Relaxed point defects in MgAu2F8 (P21/c)

Each is one defect in a periodic cell, named by the atoms that it adds and removes. Nearby atoms may have rearranged, and its site needn't be the most stable one. Unless it was free, the lattice is the bulk crystal's, which may come from another functional.

One F vacancy (Au16F63Mg8, charge -1), loosely relaxed in r2SCAN:
87
Lattice="0 -11.0859 0 -1.9104 -5.543 -10.0783 10.9882 -5.543 0.0047" pbc="T T T"
Mg 3.568 -16.584 -10.063
F 5.244 -17.658 -9.855
F 2.651 -12.81 -9.86
F 5.363 -12.095 -9.893
F -0.206 -6.58 -9.885
F -0.384 -12.167 -9.842
F 7.943 -18.219 -9.67
F 2.514 -18.216 -9.633
F 8.041 -12.693 -9.626
Au 6.427 -18.252 -8.427
Au 6.474 -12.724 -8.431
Au 0.954 -7.187 -8.441
Au 0.807 -12.776 -8.34
F 3.316 -10.562 -8.17
F 8.826 -10.527 -8.179
F 3.291 -16.112 -8.14
F 8.8 -16.145 -8.135
F 5.907 -15.519 -7.867
F 0.444 -9.983 -7.854
F 5.954 -9.991 -7.851
F 0.48 -15.61 -7.844
F 4.953 -12.767 -7.267
F -0.573 -7.246 -7.281
F 4.934 -7.219 -7.222
F 7.588 -18.839 -6.967
F 2.065 -7.783 -6.953
F 7.561 -13.362 -6.936
F 1.987 -13.359 -6.817
Au 4.407 -15.488 -6.672
Au -1.067 -9.964 -6.679
Au 4.425 -9.953 -6.697
Au -1.047 -4.403 -6.696
F 8.36 -15.482 -5.456
F 2.873 -9.912 -5.483
F 8.369 -9.892 -5.497
F 2.891 -15.507 -5.417
F 5.595 -9.343 -5.253
F 5.584 -14.893 -5.236
F 0.1 -9.346 -5.241
F 0.09 -3.82 -5.233
Mg 7.292 -8.305 -5.054
Mg 1.82 -13.885 -5.005
Mg 7.285 -13.877 -5.026
Mg 1.805 -8.31 -5.039
F 9.019 -18.363 -4.881
F 8.984 -12.846 -4.851
F 3.5 -7.288 -4.851
F 3.524 -12.835 -4.81
F 0.73 -12.267 -4.594
F 6.234 -12.265 -4.572
F 0.71 -6.712 -4.626
F 6.239 -6.704 -4.623
Au 10.154 -17.763 -3.405
Au 4.671 -12.212 -3.371
Au 10.141 -12.213 -3.414
Au 4.672 -6.644 -3.424
F 6.996 -14.405 -3.112
F 1.537 -8.788 -3.116
F 7.023 -8.838 -3.145
F 1.507 -3.31 -3.108
F 4.143 -14.915 -2.787
F 9.626 -14.929 -2.793
F 4.162 -9.352 -2.783
F 9.645 -9.382 -2.821
F 3.134 -6.558 -2.29
F 8.619 -6.623 -2.254
F 8.619 -12.158 -2.248
F 3.14 -12.148 -2.22
F 5.809 -5.989 -1.991
F 0.266 -11.624 -1.913
F 5.774 -11.587 -1.888
F 0.256 -6.034 -1.949
Au 8.126 -9.437 -1.65
Au 8.103 -15.017 -1.629
Au 2.639 -9.401 -1.623
Au 2.625 -3.901 -1.619
F 1.064 -9.484 -0.452
F 6.58 -9.471 -0.441
F 6.552 -4 -0.428
F 1.057 -3.926 -0.429
F 9.281 -15.614 -0.196
F 3.763 -10.082 -0.193
F 9.284 -10.037 -0.198
F 3.789 -4.488 -0.182
Mg 0.008 -11.083 -0.011
Mg 10.979 -11.088 -0.009
Mg 5.45 -5.658 -0.007

One Mg vacancy (Au16F64Mg7, charge -2), loosely relaxed in r2SCAN:
87
Lattice="0 -11.0859 0 -1.9104 -5.543 -10.0783 10.9882 -5.543 0.0047" pbc="T T T"
Mg 3.581 -11.084 -10.047
F -0.006 -6.836 -10.004
F 5.317 -17.646 -9.897
F 5.254 -12.112 -9.855
F -0.189 -12.05 -9.861
F 7.858 -12.98 -9.706
F 2.647 -18.271 -9.602
F 8.025 -18.224 -9.622
F 2.507 -12.702 -9.637
Au 1.025 -7.268 -8.473
Au 6.457 -18.275 -8.446
Au 0.937 -12.774 -8.45
Au 6.453 -12.734 -8.441
F 3.318 -16.061 -8.195
F 8.814 -16.116 -8.156
F 3.259 -10.558 -8.14
F 5.943 -15.545 -7.881
F 8.637 -10.64 -7.929
F 5.858 -9.926 -7.878
F 0.358 -15.642 -7.808
F 0.472 -10.075 -7.807
F -0.534 -7.382 -7.362
F -0.581 -12.818 -7.29
F 4.923 -7.215 -7.294
F 4.976 -12.608 -7.175
F 2.056 -13.433 -6.994
F 7.568 -13.391 -6.971
F 7.54 -18.87 -6.943
F 2.085 -7.766 -6.87
Au 4.431 -15.475 -6.714
Au -1.066 -9.973 -6.674
Au 4.384 -9.931 -6.671
Au -1.14 -4.479 -6.614
F 2.894 -15.465 -5.488
F 8.359 -15.455 -5.481
F 2.845 -9.946 -5.441
F 5.592 -14.896 -5.269
F 8.332 -9.924 -5.339
F 5.574 -9.303 -5.254
F 0.077 -9.365 -5.218
F 0.125 -3.837 -5.228
Mg 1.78 -13.881 -5.056
Mg 7.297 -13.838 -5.063
Mg 1.782 -8.337 -5.014
Mg 7.299 -8.295 -5.02
F 9.001 -12.808 -4.859
F 8.953 -18.339 -4.849
F 3.505 -12.872 -4.823
F 3.487 -7.281 -4.808
F 0.748 -12.251 -4.736
F 6.233 -12.228 -4.636
F 0.719 -6.719 -4.598
F 6.185 -6.711 -4.588
Au 10.218 -17.698 -3.462
Au 4.695 -12.244 -3.406
Au 10.146 -12.202 -3.404
Au 4.648 -6.7 -3.363
F 6.993 -14.41 -3.207
F 1.51 -8.783 -3.106
F 7.022 -8.745 -3.082
F 1.538 -3.305 -3.134
F 4.103 -9.565 -2.901
F 4.155 -14.96 -2.782
F 9.659 -9.359 -2.786
F 9.612 -14.794 -2.718
F 8.609 -12.101 -2.268
F 8.719 -6.536 -2.27
F 3.221 -12.249 -2.199
F 3.135 -6.63 -2.196
F 0.439 -11.536 -2.146
F 5.82 -11.618 -1.938
F 0.266 -6.06 -1.921
F 5.76 -6.113 -1.882
Au 8.054 -14.908 -1.604
Au 2.624 -9.442 -1.637
Au 8.142 -9.403 -1.626
Au 2.621 -3.899 -1.63
F 1.054 -3.951 -0.454
F 6.433 -3.905 -0.474
F 6.572 -9.475 -0.439
F 1.219 -9.197 -0.372
F 3.823 -10.065 -0.222
F 9.268 -10.127 -0.215
F 3.762 -4.529 -0.179
F 9.085 -15.341 -0.074
Mg 5.497 -11.092 -0.03
Mg 0.001 -5.545 -0.002

One interstitial F atom (Au16F65Mg8, charge +1), loosely relaxed in r2SCAN:
89
Lattice="0 -11.0859 0 -1.9104 -5.543 -10.0783 10.9882 -5.543 0.0047" pbc="T T T"
Mg 3.603 -16.58 -10.055
F 5.301 -17.626 -9.855
F -0.178 -12.153 -9.894
F 5.266 -12.125 -9.918
F -0.25 -6.76 -9.894
F 7.966 -12.722 -9.671
F 2.471 -18.179 -9.574
F 2.553 -12.591 -9.599
F 8.055 -18.16 -9.528
Au 0.96 -12.933 -8.519
Au 6.418 -12.667 -8.456
Au 0.914 -7.331 -8.456
Au 6.447 -18.229 -8.395
F 8.852 -15.643 -8.289
F 3.313 -10.467 -8.182
F 3.356 -16.086 -8.149
F 8.847 -10.792 -8.142
F 5.99 -15.461 -7.877
F 0.508 -9.977 -7.899
F 5.945 -9.951 -7.862
F 0.499 -15.973 -7.713
F -0.613 -13.412 -7.555
F 4.909 -12.682 -7.276
F -0.726 -7.715 -7.336
F 4.902 -7.217 -7.273
F 2.033 -13.599 -7.038
F 2.031 -7.856 -6.957
F 7.544 -18.841 -6.909
F 7.538 -13.157 -6.938
Au -1.01 -9.683 -6.788
Au 4.487 -15.468 -6.689
Au 4.433 -9.924 -6.689
Au -1.071 -4.637 -6.637
F -1.124 -11.516 -6.363
F 8.434 -15.147 -5.599
F 2.96 -15.526 -5.455
F 8.308 -10 -5.528
F 2.878 -9.919 -5.477
F 5.658 -14.838 -5.266
F 0.138 -9.333 -5.271
F 5.576 -9.354 -5.225
F 0.086 -3.995 -5.209
Mg 1.797 -13.989 -5.067
Mg 7.234 -13.649 -5.029
Mg 7.284 -8.374 -5.028
Mg 1.922 -8.289 -4.969
F 9.004 -12.707 -4.866
F 3.442 -12.838 -4.833
F 3.585 -7.272 -4.848
F 9.053 -18.636 -4.73
F 0.734 -6.747 -4.673
F 0.738 -12.401 -4.6
F 6.124 -12.128 -4.574
F 6.298 -6.71 -4.58
Au 10.197 -17.873 -3.361
Au 4.57 -12.206 -3.372
Au 10.204 -12.225 -3.41
Au 4.733 -6.661 -3.393
F 7.067 -14.316 -3.161
F 1.529 -3.441 -3.168
F 1.502 -8.856 -3.114
F 7.002 -8.898 -3.114
F 9.664 -14.965 -2.876
F 4.194 -14.939 -2.839
F 9.655 -9.501 -2.807
F 4.112 -9.369 -2.821
F 3.059 -12.227 -2.2
F 8.717 -12.179 -2.208
F 8.696 -6.672 -2.184
F 3.199 -6.63 -2.246
F 0.313 -11.579 -1.95
F 5.676 -11.614 -1.877
F 0.372 -6.185 -1.936
F 5.818 -6.019 -1.915
Au 8.162 -14.973 -1.687
Au 2.674 -3.936 -1.682
Au 2.621 -9.458 -1.629
Au 8.133 -9.486 -1.646
F 1.122 -3.984 -0.474
F 6.624 -3.883 -0.463
F 1.106 -9.553 -0.376
F 6.582 -9.459 -0.441
F 9.308 -15.6 -0.239
F 9.314 -10.098 -0.222
F 3.787 -10.033 -0.179
F 3.838 -4.425 -0.203
Mg 0.027 -5.563 -0.091
Mg 10.965 -5.595 -0.035
Mg 5.534 -5.469 -0.007

One interstitial F atom (Au16F65Mg8, charge -1), loosely relaxed in r2SCAN:
89
Lattice="0 -11.0859 0 -1.9104 -5.543 -10.0783 10.9882 -5.543 0.0047" pbc="T T T"
F -0.255 -12.196 -9.881
F 5.248 -12.097 -9.865
F -0.219 -6.522 -9.883
F 7.951 -18.202 -9.76
F 2.395 -12.581 -9.761
F 2.487 -18.064 -9.66
F 5.237 -17.575 -9.738
Mg 3.599 -16.266 -9.724
F 7.933 -12.718 -9.668
F 3.654 -14.658 -8.713
Au 0.95 -7.178 -8.469
Au 6.492 -18.308 -8.443
Au 0.96 -12.703 -8.438
Au 6.395 -12.732 -8.425
F 8.762 -16.134 -8.198
F 3.272 -10.555 -8.188
F 8.828 -10.608 -8.167
F 0.477 -15.528 -7.895
F 0.375 -10.044 -7.901
F 5.912 -10.039 -7.868
F 3.335 -16.809 -7.66
F 5.969 -15.824 -7.599
F -0.585 -7.316 -7.322
F -0.526 -12.783 -7.229
F 4.96 -12.674 -7.172
F 7.694 -19.008 -7.068
F 5.135 -7.428 -7.116
F 7.537 -13.316 -6.959
F 2.019 -7.929 -7.021
F 2.088 -13.161 -6.917
Au -1.129 -9.959 -6.72
Au 4.395 -9.991 -6.698
Au -1.032 -4.408 -6.722
Au 4.396 -15.65 -6.509
F 8.321 -15.418 -5.49
F 2.847 -9.945 -5.483
F 8.405 -9.938 -5.512
F 2.818 -15.431 -5.353
F 0.046 -9.354 -5.287
F 5.583 -9.424 -5.259
F 0.136 -3.747 -5.314
F 5.517 -14.661 -5.238
Mg 7.275 -8.344 -5.153
Mg 1.773 -8.335 -5.09
Mg 1.835 -13.767 -5.045
Mg 7.249 -13.793 -5.033
F 8.953 -18.33 -4.897
F 8.988 -12.819 -4.868
F 3.488 -7.304 -4.884
F 3.524 -12.73 -4.753
F 0.712 -6.714 -4.672
F 0.686 -12.222 -4.599
F 6.221 -6.748 -4.617
F 6.275 -12.175 -4.414
Au 10.098 -17.773 -3.423
Au 10.169 -12.246 -3.431
Au 4.641 -6.666 -3.445
Au 4.665 -12.132 -3.272
F 7.091 -8.91 -3.279
F 1.468 -8.835 -3.191
F 7.02 -14.425 -3.139
F 1.527 -3.241 -3.136
F 9.777 -9.472 -2.998
F 9.645 -14.975 -2.805
F 4.174 -14.861 -2.809
F 4.101 -9.307 -2.807
F 8.661 -12.229 -2.252
F 3.098 -6.552 -2.321
F 8.565 -6.64 -2.279
F 3.082 -12.096 -2.194
F 0.31 -6.119 -1.958
F 5.735 -6.035 -1.961
F 0.209 -11.686 -1.914
F 5.705 -11.509 -1.759
Au 8.244 -9.485 -1.818
Au 2.56 -9.412 -1.671
Au 2.646 -3.851 -1.665
Au 8.119 -15.007 -1.648
F 6.744 -9.416 -0.616
F 0.975 -9.502 -0.504
F 1.089 -3.947 -0.468
F 6.56 -3.935 -0.456
F 9.377 -10.031 -0.324
F 9.262 -15.606 -0.188
F 3.682 -9.96 -0.199
F 3.803 -4.432 -0.215
Mg 0.014 -5.554 -0.051
Mg 10.947 -5.58 -0.008
Mg 5.477 -5.531 -0.023

One interstitial Mg atom (Au16F64Mg9, charge +2), loosely relaxed in r2SCAN:
89
Lattice="0 -11.0859 0 -1.9104 -5.543 -10.0783 10.9882 -5.543 0.0047" pbc="T T T"
Mg -1.898 -5.545 -10.064
F 5.371 -17.414 -9.97
Mg 3.503 -16.571 -10.038
F 0.211 -12.451 -9.948
F 5.419 -12.148 -9.888
F -0.206 -6.618 -9.881
F 8.222 -17.62 -9.729
F 2.541 -18.23 -9.607
F 8.064 -12.708 -9.591
F 2.912 -12.956 -9.459
Mg -1.07 -11.439 -8.854
Au 6.557 -18.06 -8.57
Au 0.95 -7.282 -8.464
Au 1.288 -13.015 -8.417
Au 6.506 -12.758 -8.387
F 3.365 -10.682 -8.176
F 3.307 -16.093 -8.093
F 8.865 -10.552 -8.134
F 5.992 -9.991 -7.924
F 5.887 -15.53 -7.76
F 0.153 -10.237 -7.777
F 8.595 -16.053 -7.741
F 0.517 -15.66 -7.737
F 5.038 -18.407 -7.496
F -0.468 -12.859 -7.537
F -0.611 -7.46 -7.369
F 4.982 -12.812 -7.231
F 7.691 -18.728 -7.128
F 2.057 -8.008 -7.035
F 7.55 -13.424 -6.884
F 2.208 -13.506 -6.797
Au 4.49 -9.987 -6.744
Au 4.391 -15.521 -6.571
Au -1.038 -4.448 -6.632
Au -1.162 -9.926 -6.352
F 2.96 -10.007 -5.502
F 8.363 -9.836 -5.482
F 2.875 -15.561 -5.313
F 5.629 -9.267 -5.348
Mg 7.289 -8.204 -5.196
F 5.544 -14.922 -5.114
F 0.176 -9.442 -5.053
Mg 1.936 -8.405 -5.074
F 0.081 -3.873 -5.137
F 8.399 -15.347 -5.043
Mg 7.166 -13.776 -4.956
F 8.934 -12.747 -4.958
F 0.701 -6.835 -4.992
F 9.018 -18.301 -4.906
Mg 1.813 -13.967 -4.855
F 3.55 -7.256 -4.906
F 3.469 -12.904 -4.698
F 6.218 -6.615 -4.742
F 0.735 -12.335 -4.573
F 6.139 -12.171 -4.544
Au 10.274 -12.228 -3.675
Au 4.721 -6.665 -3.461
Au 10.14 -17.718 -3.417
Au 4.616 -12.21 -3.294
F 6.896 -8.664 -3.244
F 1.564 -8.739 -3.141
F 7.034 -14.164 -2.994
F 1.433 -3.431 -2.915
F 4.125 -9.394 -2.806
F 9.704 -14.693 -2.668
F 4.081 -3.807 -2.561
F 9.578 -9.277 -2.484
F 8.589 -6.503 -2.308
F 0.521 -6.065 -2.306
F 8.966 -11.899 -2.248
F 3.249 -6.669 -2.241
F 3.122 -12.226 -2.103
F 5.823 -6.1 -1.95
F 0.238 -11.603 -1.919
F 5.748 -11.54 -1.858
Au 8.148 -14.894 -1.573
Au 2.603 -9.432 -1.646
Au 7.811 -9.156 -1.62
Au 2.561 -4.112 -1.475
Mg 10.191 -10.7 -1.17
F 6.177 -9.243 -0.596
F 1.046 -9.467 -0.441
F 6.563 -3.968 -0.424
F 0.899 -4.52 -0.301
F 9.308 -15.563 -0.163
F 3.683 -10.068 -0.152
F 8.88 -9.718 -0.083
F 3.74 -4.768 -0.072
Mg 5.604 -5.631 -0.006

One interstitial Mg atom (Au16F64Mg9, charge +1, atomic moments summing to 1 μB), relaxed in r2SCAN:
89
Lattice="0 -11.0859 0 -1.9104 -5.543 -10.0783 10.9882 -5.543 0.0047" pbc="T T T"
Mg -1.896 -5.544 -10.061
F 5.351 -17.412 -9.982
Mg 3.53 -16.56 -10.036
F 0.182 -12.441 -9.967
F 5.419 -12.12 -9.89
F -0.207 -6.613 -9.883
F 8.247 -17.644 -9.759
F 2.542 -18.22 -9.616
F 8.058 -12.703 -9.598
F 2.905 -12.943 -9.484
Mg -1.091 -11.443 -8.865
Au 6.549 -18.076 -8.56
Au 0.953 -7.294 -8.475
Au 1.265 -13.019 -8.426
Au 6.496 -12.761 -8.398
F 3.375 -10.676 -8.162
F 3.284 -16.1 -8.085
F 8.856 -10.575 -8.129
F 6 -10.002 -7.914
F 5.86 -15.513 -7.783
F 0.149 -10.263 -7.783
F 8.577 -16.083 -7.728
F 0.503 -15.689 -7.741
F -0.519 -12.872 -7.55
F 5 -18.403 -7.453
F -0.609 -7.481 -7.383
F 4.972 -12.814 -7.245
F 7.694 -18.759 -7.094
F 2.058 -8.028 -7.049
F 7.535 -13.439 -6.896
F 2.183 -13.53 -6.785
Au 4.497 -9.979 -6.734
Au 4.382 -15.524 -6.575
Au -1.047 -4.455 -6.63
Au -1.166 -9.949 -6.345
F 2.969 -9.99 -5.489
F 8.364 -9.839 -5.468
F 2.877 -15.581 -5.302
F 5.636 -9.268 -5.334
Mg 7.293 -8.193 -5.193
F 5.55 -14.918 -5.13
F 0.191 -9.441 -5.052
Mg 1.925 -8.394 -5.077
F 0.074 -3.877 -5.142
F 8.387 -15.358 -5.024
Mg 7.18 -13.786 -4.956
F 8.917 -12.743 -4.973
F 0.717 -6.821 -5.013
F 9.03 -18.301 -4.892
F 3.551 -7.259 -4.899
Mg 1.811 -13.983 -4.85
F 3.465 -12.906 -4.706
F 6.222 -6.597 -4.746
F 0.74 -12.339 -4.573
F 6.133 -12.189 -4.553
Au 10.274 -12.218 -3.689
Au 4.728 -6.657 -3.46
Au 10.153 -17.716 -3.41
Au 4.609 -12.21 -3.303
F 6.922 -8.642 -3.257
F 1.577 -8.727 -3.134
F 7.042 -14.143 -2.983
F 1.424 -3.413 -2.944
F 4.136 -9.378 -2.793
F 9.709 -14.679 -2.652
F 4.112 -3.793 -2.591
F 9.628 -9.283 -2.48
F 8.964 -11.894 -2.25
F 8.605 -6.477 -2.297
F 0.535 -6.065 -2.317
F 3.263 -6.675 -2.236
F 3.111 -12.197 -2.118
F 5.835 -6.085 -1.956
F 0.25 -11.588 -1.913
F 5.735 -11.525 -1.874
Au 8.149 -14.88 -1.56
Au 2.612 -9.421 -1.637
Au 7.837 -9.152 -1.613
Au 2.565 -4.1 -1.481
Mg 10.204 -10.713 -1.169
F 6.189 -9.244 -0.565
F 1.052 -9.471 -0.435
F 6.562 -3.968 -0.418
F 0.869 -4.516 -0.279
F 9.311 -15.562 -0.156
F 3.685 -10.078 -0.15
F 8.916 -9.728 -0.068
F 3.759 -4.769 -0.06
Mg 5.577 -5.631 -0.005

One interstitial Au atom (Au17F64Mg8, charge +3), loosely relaxed in r2SCAN:
89
Lattice="0 -11.0859 0 -1.9104 -5.543 -10.0783 10.9882 -5.543 0.0047" pbc="T T T"
F 8.11 -12.762 -9.872
F -0.162 -6.566 -9.862
F 5.261 -17.54 -9.848
F 7.897 -18.2 -9.665
F 5.38 -12.076 -9.738
F 2.544 -18.216 -9.634
F 2.46 -12.652 -9.506
Au 0.675 -12.835 -8.63
Au 6.783 -12.641 -8.49
Au 6.433 -18.054 -8.389
Au 0.996 -7.197 -8.432
F 8.784 -16.096 -8.183
F 3.232 -16.007 -8.199
F 8.756 -10.647 -8.215
F 3.442 -10.743 -8.064
F 5.85 -15.302 -7.92
F 5.956 -9.723 -7.858
F 0.387 -15.682 -7.805
F 0.49 -10.177 -7.844
F -0.958 -13.021 -7.689
Au 3.627 -12.95 -7.187
F -0.496 -7.281 -7.246
F 4.971 -17.869 -7.135
F 7.904 -13.335 -7.072
F 1.676 -13.53 -7.022
F 5.548 -12.408 -6.989
F 2.121 -7.829 -6.972
F 7.559 -18.6 -6.911
Au 4.38 -15.508 -6.719
Au -1.048 -10.005 -6.717
Au 4.456 -9.751 -6.675
Au -1.174 -4.504 -6.7
F 8.219 -9.877 -5.568
F 2.824 -15.589 -5.513
F 8.376 -15.459 -5.528
F 2.915 -9.891 -5.474
F 5.567 -14.907 -5.306
F 0.124 -9.432 -5.278
F 5.52 -8.991 -5.28
F -0.053 -3.924 -5.212
Mg 7.356 -13.869 -5.048
Mg 1.771 -8.299 -5.047
Mg 7.326 -8.168 -5.043
F 9.061 -18.329 -4.867
F 8.989 -12.785 -4.851
Mg 1.645 -14.145 -4.808
F 3.463 -7.206 -4.797
F 3.383 -13.051 -4.719
F 0.765 -12.405 -4.599
F 6.143 -12.361 -4.569
F 0.694 -6.698 -4.592
F 6.211 -6.588 -4.545
Au 10.198 -17.744 -3.41
Au 10.122 -12.164 -3.401
Au 4.618 -12.342 -3.333
Au 4.669 -6.717 -3.348
F 7.031 -14.425 -3.16
F 1.5 -8.883 -3.167
F 6.976 -8.792 -3.175
F 1.422 -3.494 -2.953
F 9.669 -14.914 -2.861
F 4.129 -9.502 -2.892
F 9.586 -9.338 -2.835
F 4.098 -3.985 -2.746
F 8.596 -12.089 -2.253
F 8.661 -6.515 -2.282
F 3.132 -12.272 -2.14
F 3.183 -6.755 -2.141
F 0.349 -11.599 -1.962
F 5.766 -11.646 -1.945
F 5.824 -6.235 -1.854
F 0.217 -5.95 -1.944
Au 8.166 -14.996 -1.685
Au 2.631 -9.469 -1.705
Au 8.063 -9.386 -1.683
Au 2.629 -3.989 -1.512
F 1.116 -9.42 -0.458
F 6.495 -9.417 -0.503
F 6.615 -3.963 -0.48
F 9.333 -15.605 -0.251
F 1.113 -3.947 -0.28
F 3.78 -10.018 -0.233
F 9.201 -9.961 -0.207
Mg 5.457 -11.053 -0.069
Mg 0.085 -11.046 -0.075
Mg 5.541 -5.539 -0.059
F 3.859 -4.507 -0.097
Mg 10.872 -11.026 -0.033
F 1.608 -6.58 -0.029

One interstitial Au atom (Au17F64Mg8, charge +1), loosely relaxed in r2SCAN:
89
Lattice="0 -11.0859 0 -1.9104 -5.543 -10.0783 10.9882 -5.543 0.0047" pbc="T T T"
F 5.191 -17.545 -9.882
F 5.28 -12.107 -9.852
F -0.178 -6.63 -9.879
F -0.193 -11.918 -9.807
F 2.525 -18.188 -9.673
F 7.879 -18.023 -9.698
F 7.937 -12.829 -9.657
F 2.505 -12.625 -9.665
Au -1.618 -13.974 -8.718
Au 6.331 -18.134 -8.443
Au 6.419 -12.735 -8.404
Au 1.03 -12.566 -8.4
Au 1.006 -7.212 -8.439
F 8.815 -16.062 -8.172
F 3.286 -16.016 -8.17
F 3.312 -10.521 -8.194
F 8.88 -10.92 -8.084
F 5.951 -9.934 -7.868
F 5.923 -15.496 -7.849
F 0.457 -9.95 -7.836
F 0.508 -15.72 -7.715
F 4.853 -7.181 -7.253
F 4.927 -12.688 -7.211
F -0.477 -7.298 -7.226
F -0.454 -12.591 -7.148
F 7.518 -18.773 -7.009
F 2.128 -13.293 -6.979
F 2.135 -7.778 -6.965
F 7.538 -13.343 -6.93
Au 4.407 -15.451 -6.68
Au -1.072 -9.904 -6.679
Au 4.421 -9.916 -6.71
Au -1.054 -4.591 -6.604
F 2.848 -15.439 -5.486
F 8.368 -15.445 -5.47
F 2.87 -9.902 -5.502
F 8.318 -9.944 -5.509
F 5.574 -9.323 -5.262
F 5.579 -14.888 -5.23
F 0.087 -9.326 -5.232
F 0.042 -3.777 -5.225
Mg 1.799 -8.291 -5.053
Mg 7.26 -8.293 -5.053
Mg 7.285 -13.859 -5.009
Mg 1.813 -13.833 -5.045
F 8.964 -18.362 -4.883
F 3.509 -12.811 -4.833
F 9.001 -12.808 -4.814
F 3.485 -7.246 -4.821
F 0.705 -12.259 -4.655
F 6.23 -12.252 -4.568
F 0.714 -6.692 -4.576
F 6.198 -6.689 -4.618
Au 10.144 -17.79 -3.442
Au 4.659 -12.18 -3.394
Au 10.15 -12.207 -3.361
Au 4.659 -6.643 -3.39
F 1.503 -8.867 -3.16
F 6.971 -8.831 -3.16
F 1.527 -3.266 -3.15
F 7.082 -14.42 -3.093
F 4.17 -14.93 -2.854
F 9.724 -14.972 -2.776
F 9.597 -9.401 -2.812
F 4.144 -9.321 -2.788
F 8.629 -12.162 -2.204
F 3.13 -12.1 -2.244
F 3.152 -6.59 -2.207
F 8.649 -6.64 -2.248
F 0.295 -11.717 -1.959
F 5.747 -11.526 -1.922
F 0.263 -6.047 -1.871
F 5.793 -6.046 -1.921
Au 2.604 -9.446 -1.67
Au 8.066 -9.4 -1.66
Au 2.665 -3.84 -1.678
Au 8.203 -15.008 -1.618
F 1.002 -9.611 -0.481
F 6.507 -9.386 -0.463
F 1.105 -3.787 -0.473
F 6.649 -3.913 -0.418
F 9.387 -15.612 -0.163
F 3.72 -9.983 -0.169
F 9.222 -9.952 -0.194
F 3.833 -4.427 -0.235
Mg 10.965 -5.785 -0.052
Mg 5.424 -10.98 -0.02
Mg 10.969 -10.849 -0.045
Mg 5.527 -5.482 -0.03

One interstitial Au atom (Au17F64Mg8, charge +2, atomic moments summing to 1 μB), loosely relaxed in r2SCAN:
89
Lattice="0 -11.0859 0 -1.9104 -5.543 -10.0783 10.9882 -5.543 0.0047" pbc="T T T"
F 8.114 -12.764 -9.872
F -0.163 -6.564 -9.863
F 5.26 -17.537 -9.847
F 7.903 -18.201 -9.67
F 5.378 -12.071 -9.735
F 2.555 -18.215 -9.638
F 2.46 -12.657 -9.514
Au 0.676 -12.837 -8.634
Au 6.785 -12.639 -8.491
Au 6.433 -18.067 -8.395
Au 0.999 -7.204 -8.438
F 8.786 -16.105 -8.182
F 3.237 -16.01 -8.192
F 8.758 -10.651 -8.214
F 3.435 -10.736 -8.075
F 5.855 -15.305 -7.91
F 5.954 -9.73 -7.858
F 0.382 -15.675 -7.807
F 0.492 -10.189 -7.838
F -0.958 -13.017 -7.693
F -0.496 -7.292 -7.255
Au 3.626 -12.939 -7.194
F 4.965 -17.897 -7.145
F 7.902 -13.339 -7.073
F 1.669 -13.522 -7.016
F 5.553 -12.398 -6.988
F 2.121 -7.839 -6.974
F 7.556 -18.618 -6.913
Au 4.383 -15.508 -6.71
Au -1.049 -10.012 -6.712
Au 4.452 -9.754 -6.678
Au -1.176 -4.501 -6.695
F 8.213 -9.881 -5.562
F 2.823 -15.582 -5.51
F 8.371 -15.458 -5.527
F 2.91 -9.891 -5.478
F 5.571 -14.901 -5.3
F 0.127 -9.433 -5.278
F 5.523 -9.006 -5.28
F -0.049 -3.919 -5.21
Mg 7.362 -13.865 -5.036
Mg 1.77 -8.292 -5.044
Mg 7.328 -8.173 -5.035
F 9.062 -18.335 -4.872
F 8.992 -12.785 -4.857
Mg 1.645 -14.137 -4.805
F 3.466 -7.212 -4.805
F 3.387 -13.053 -4.725
F 0.774 -12.397 -4.609
F 6.154 -12.353 -4.574
F 0.704 -6.691 -4.603
F 6.222 -6.592 -4.561
Au 10.201 -17.746 -3.414
Au 10.126 -12.161 -3.406
Au 4.674 -6.714 -3.357
Au 4.625 -12.343 -3.335
F 7.027 -14.417 -3.154
F 1.501 -8.877 -3.168
F 6.972 -8.789 -3.171
F 1.417 -3.484 -2.951
F 9.665 -14.912 -2.853
F 4.125 -9.505 -2.888
F 9.58 -9.335 -2.825
F 4.091 -3.976 -2.742
F 8.6 -12.091 -2.257
F 8.666 -6.53 -2.283
F 3.137 -12.281 -2.145
F 3.188 -6.741 -2.149
F 0.35 -11.599 -1.961
F 5.767 -11.641 -1.944
F 5.826 -6.226 -1.861
F 0.22 -5.945 -1.945
Au 8.162 -14.99 -1.676
Au 2.626 -9.466 -1.701
Au 8.057 -9.383 -1.673
Au 2.622 -3.985 -1.508
F 6.485 -9.413 -0.486
F 6.605 -3.958 -0.465
F 1.109 -9.417 -0.45
F 1.103 -3.947 -0.272
F 9.333 -15.61 -0.245
F 3.778 -10.019 -0.229
F 9.2 -9.964 -0.199
Mg 5.454 -11.05 -0.069
Mg 0.086 -11.044 -0.079
Mg 5.537 -5.536 -0.068
F 3.854 -4.511 -0.096
Mg 10.868 -11.027 -0.039
F 1.605 -6.58 -0.031
